Relaxed structures: Pnma Sb2Se3(100) on Im-3 IrP3(110)

2 cells of Sb2Se3(100) on 2 of IrP3(110), with [010] along [001]; the film is strained by +0.5% and −2.5% in the plane and +1.4% along its normal. The learned potential PET-MAD placed the film on the substrate, for up to three pairs of terminations. DFT then relaxed up to 6 Å on each side of the interface, with the rest of the substrate held and the rest of the film rigid, and the same atoms of each slab alone.

The strained slab of Pnma Sb2Se3(100) alone (32 Sb and 48 Se atoms), relaxed in r2SCAN+rVV10:
80
Lattice="4.63 6.5479 0 -9.2601 6.5479 0 0 0 38.4" pbc="T T F"
Se -7.138 8.017 7.436
Se -4.824 11.291 7.434
Se -1.495 1.571 8.291
Se 0.82 4.845 8.291
Sb -6.94 5.42 8.322
Sb -4.627 8.694 8.323
Se -4.123 5.885 9.504
Se -1.807 9.159 9.505
Sb 0.663 2.5 9.554
Sb 2.981 5.772 9.552
Sb -3.521 3.003 10.451
Sb -1.206 6.278 10.451
Se -7.746 5.99 10.697
Se -5.431 9.265 10.698
Se -1.181 3.805 11.57
Se 1.133 7.079 11.57
Sb -5.044 6.53 11.836
Sb -2.734 9.807 11.834
Se -4.717 3.849 12.653
Se -2.402 7.122 12.654
Se 1.065 2.219 13.598
Se 3.38 5.493 13.598
Sb -1.532 1.611 14.391
Sb 0.783 4.885 14.391
Se -6.992 5.468 14.598
Se -4.677 8.742 14.598
Se -1.942 4.347 15.526
Se 0.373 7.621 15.526
Sb -6.938 7.879 15.796
Sb -4.623 11.153 15.796
Sb -4.939 4.024 16.49
Sb -2.624 7.298 16.49
Se -0.652 0.995 16.768
Se 1.663 4.269 16.768
Se -4.861 6.426 17.703
Se -2.546 9.7 17.703
Sb -1.079 3.73 17.911
Sb 1.236 7.004 17.911
Se -3.669 3.129 18.69
Se -1.354 6.403 18.69
Se -7.132 8.039 19.669
Se -4.817 11.313 19.669
Sb -6.859 5.368 20.469
Sb -4.544 8.642 20.469
Se -1.394 1.514 20.674
Se 0.921 4.787 20.674
Se -4.129 5.903 21.603
Se -1.814 9.177 21.603
Sb 0.864 2.375 21.869
Sb 3.179 5.649 21.869
Sb -3.451 2.958 22.574
Sb -1.136 6.232 22.574
Se -7.731 5.983 22.849
Se -5.416 9.257 22.849
Se -1.207 3.828 23.779
Se 1.108 7.102 23.779
Sb -5.002 6.509 23.985
Sb -2.687 9.783 23.985
Se -4.718 3.849 24.773
Se -2.403 7.123 24.773
Se 1.065 2.219 25.753
Se 3.38 5.493 25.753
Sb -1.575 1.607 26.585
Sb 0.74 4.881 26.585
Se -6.949 5.436 26.825
Se -4.634 8.71 26.825
Se -1.95 4.354 27.721
Se 0.365 7.628 27.721
Sb -6.983 7.904 27.95
Sb -4.668 11.178 27.95
Se -0.619 0.96 28.904
Sb -5.106 4.137 28.878
Se 1.696 4.234 28.904
Sb -2.791 7.411 28.878
Sb -1.135 3.774 30.097
Se -4.96 6.488 30.131
Sb 1.18 7.048 30.097
Se -2.645 9.762 30.131
Se -3.643 3.1 30.992
Se -1.328 6.374 30.992
